Relaxed surfaces of HgPRb2 (R-3m)

Miller indices refer to the conventional cell with roughly a = 5.9 Å, c = 88.5 Å. A slab's termination, or an adsorbate's site, needn't be the most stable one. Unless it was free, the lattice is the bulk crystal's, which may come from another functional.

A (0001) slab (12 Hg, 12 P and 24 Rb atoms), relaxed in r2SCAN+rVV10:
48
Lattice="5.9044 0 0 0 10.2267 0 0 0 45.3174" pbc="T T F"
Hg 0.129 3.131 8.226
Hg 3.082 8.7 8.211
Hg 3.082 1.681 8.265
Rb 3.082 5.127 9.601
Rb 0.13 10.155 9.812
P 0.131 3.392 11.067
P 3.082 8.493 11.091
Rb 0.13 6.775 11.933
Rb 3.083 1.705 11.962
Hg 0.13 3.396 13.475
Hg 3.082 8.503 13.496
Rb 3.081 5.102 14.885
Rb 0.129 10.209 14.898
P 0.129 3.394 15.864
P 3.081 8.51 15.885
Rb 3.081 1.693 16.931
Rb 0.129 6.805 16.934
Rb 0.129 3.401 19.206
Rb 3.081 8.514 19.217
P 3.081 1.699 20.27
P 0.129 6.809 20.27
Rb 3.081 5.108 21.205
Rb 0.129 10.222 21.204
Hg 3.081 1.704 22.659
Hg 0.129 6.818 22.659
Rb 0.129 3.414 24.113
Rb 3.081 8.527 24.113
P 3.081 1.71 25.048
P 0.129 6.827 25.047
Rb 0.129 0.008 26.111
Rb 3.081 5.121 26.101
Rb 3.081 1.716 28.387
Rb 0.129 6.831 28.383
P 3.081 5.125 29.433
P 0.129 0.015 29.453
Rb 0.129 3.427 30.419
Rb 3.081 8.533 30.432
Hg 0.13 0.013 31.842
Hg 3.082 5.133 31.822
Rb 3.083 1.704 33.355
Rb 0.13 6.861 33.385
P 3.082 5.142 34.226
P 0.131 0.017 34.25
Rb 0.13 3.481 35.505
Rb 3.082 8.509 35.716
Hg 0.129 0.277 37.092
Hg 3.082 1.728 37.052
Hg 3.082 4.936 37.106

A (0001) slab (6 Hg, 6 P and 12 Rb atoms), relaxed in r2SCAN+rVV10 with the first 14 atoms held:
24
Lattice="5.9044 0 0 -2.9522 5.1133 0 0 0 43.0406" pbc="T T F"
Hg 0 3.409 13.494
Rb 0 0 14.938
P 0 3.409 15.885
Rb 2.952 1.704 16.932
Rb 0 3.409 19.213
P 2.952 1.704 20.27
Rb 0 0 21.204
Hg 2.952 1.704 22.659
Rb 0 3.409 24.113
P 2.952 1.704 25.048
Rb 0 0 26.105
Rb 2.952 1.704 28.385
P 0 0 29.432
Rb 0 3.409 30.379
Hg -1.47 2.56 8.05
Hg 1.47 2.56 8.05
Hg 0 5.106 8.05
Rb 0 0 10.186
P 0 3.409 11.101
Rb 2.952 1.704 11.866
Hg 0 0 31.829
Rb 2.952 1.704 33.207
P 0 0 34.224
Rb 0 3.409 35.238
